Relaxed crystal structures

Ba3Cu2Cd2Sb4 (P-3m1), relaxed in r2SCAN+rVV10:
{"group": "P-3m1", "cell": {"a": 4.671, "c": 17.566}, "sites": [["Ba", "1a", 0, 0, 0], ["Ba", "2c", 0, 0, 0.2659], ["Cu", "2d", "1/3", "2/3", 0.1338], ["Cd", "2d", "1/3", "2/3", 0.559], ["Sb", "2d", "1/3", "2/3", 0.3892], ["Sb", "2d", "1/3", "2/3", 0.8671]]}

Cs2CuSb (Cmcm), relaxed in r2SCAN+rVV10:
{"group": "Cmcm", "cell": {"a": 11.651, "b": 7.782, "c": 6.886}, "sites": [["Cs", "8g", 0.1646, 0.6738, 0.25], ["Cu", "4a", 0, 0, 0], ["Sb", "4c", 0, 0.2304, 0.25]]}

Cs4CuAuSb2 (C2/m), relaxed in r2SCAN+rVV10:
{"group": "C2/m", "cell": {"a": 7.929, "b": 11.59, "c": 6.924, "beta": 90.89}, "sites": [["Cs", "8j", 0.6722, 0.1663, 0.2532], ["Cu", "2a", 0, 0, 0], ["Au", "2c", 0, 0, 0.5], ["Sb", "4i", 0.2397, 0, 0.2366]]}

Cs3CuAu2Sb2 (C2/m), relaxed in r2SCAN+rVV10:
{"group": "C2/m", "cell": {"a": 11.156, "b": 6.777, "c": 8.295, "beta": 116.72}, "sites": [["Cs", "2d", 0, 0.5, 0.5], ["Cs", "4i", 0.0827, 0, 0.2505], ["Cu", "2b", 0, 0.5, 0], ["Au", "4e", 0.25, 0.25, 0], ["Sb", "4i", 0.2624, 0, 0.7605]]}

CsKCuSb (Cmcm), relaxed in r2SCAN+rVV10:
{"group": "Cmcm", "cell": {"a": 6.088, "b": 14.519, "c": 6.274}, "sites": [["Cs", "4c", 0, 0.4191, 0.25], ["K", "4c", 0, 0.7624, 0.25], ["Cu", "4a", 0, 0, 0], ["Sb", "4c", 0, 0.1326, 0.25]]}

CsK4CuSb2 (R-3m), relaxed in r2SCAN+rVV10:
{"group": "R-3m", "cell": {"a": 5.956, "c": 28.379}, "sites": [["Cu", "3a", 0, 0, 0], ["Sb", "6c", 0, 0, 0.0869], ["K", "6c", 0, 0, 0.2179], ["K", "6c", 0, 0, 0.3626], ["Cs", "3b", 0, 0, 0.5]]}

CsRbCuSb (Ama2), relaxed in r2SCAN+rVV10:
{"group": "Ama2", "cell": {"a": 6.745, "b": 7.816, "c": 11.326}, "sites": [["Cs", "4b", 0.25, 0.67, 0.172], ["Rb", "4b", 0.25, 0.6698, 0.8432], ["Cu", "4a", 0, 0, -0.0005], ["Sb", "4b", 0.25, 0.2336, 0.0087]]}

Cs5CuSb2 (R-3m), relaxed in r2SCAN:
{"group": "R-3m", "cell": {"a": 6.475, "c": 29.585}, "sites": [["Cu", "3a", 0, 0, 0], ["Sb", "6c", 0, 0, 0.0842], ["Cs", "6c", 0, 0, 0.2156], ["Cs", "6c", 0, 0, 0.358], ["Cs", "3b", 0, 0, 0.5]]}

Rb3CuAg2Sb2 (C2/m), relaxed in r2SCAN:
{"group": "C2/m", "cell": {"a": 10.947, "b": 6.404, "c": 8.475, "beta": 117.11}, "sites": [["Rb", "2d", 0, 0.5, 0.5], ["Rb", "4i", 0.0806, 0, 0.2586], ["Cu", "2b", 0, 0.5, 0], ["Ag", "4e", 0.25, 0.25, 0], ["Sb", "4i", 0.2607, 0, 0.7482]]}

Cs3Rb2CuSb2 (R-3m), relaxed in r2SCAN+rVV10:
{"group": "R-3m", "cell": {"a": 6.275, "c": 28.698}, "sites": [["Cu", "3a", 0, 0, 0], ["Sb", "6c", 0, 0, 0.0867], ["Rb", "6c", 0, 0, 0.2156], ["Cs", "6c", 0, 0, 0.3577], ["Cs", "3b", 0, 0, 0.5]]}
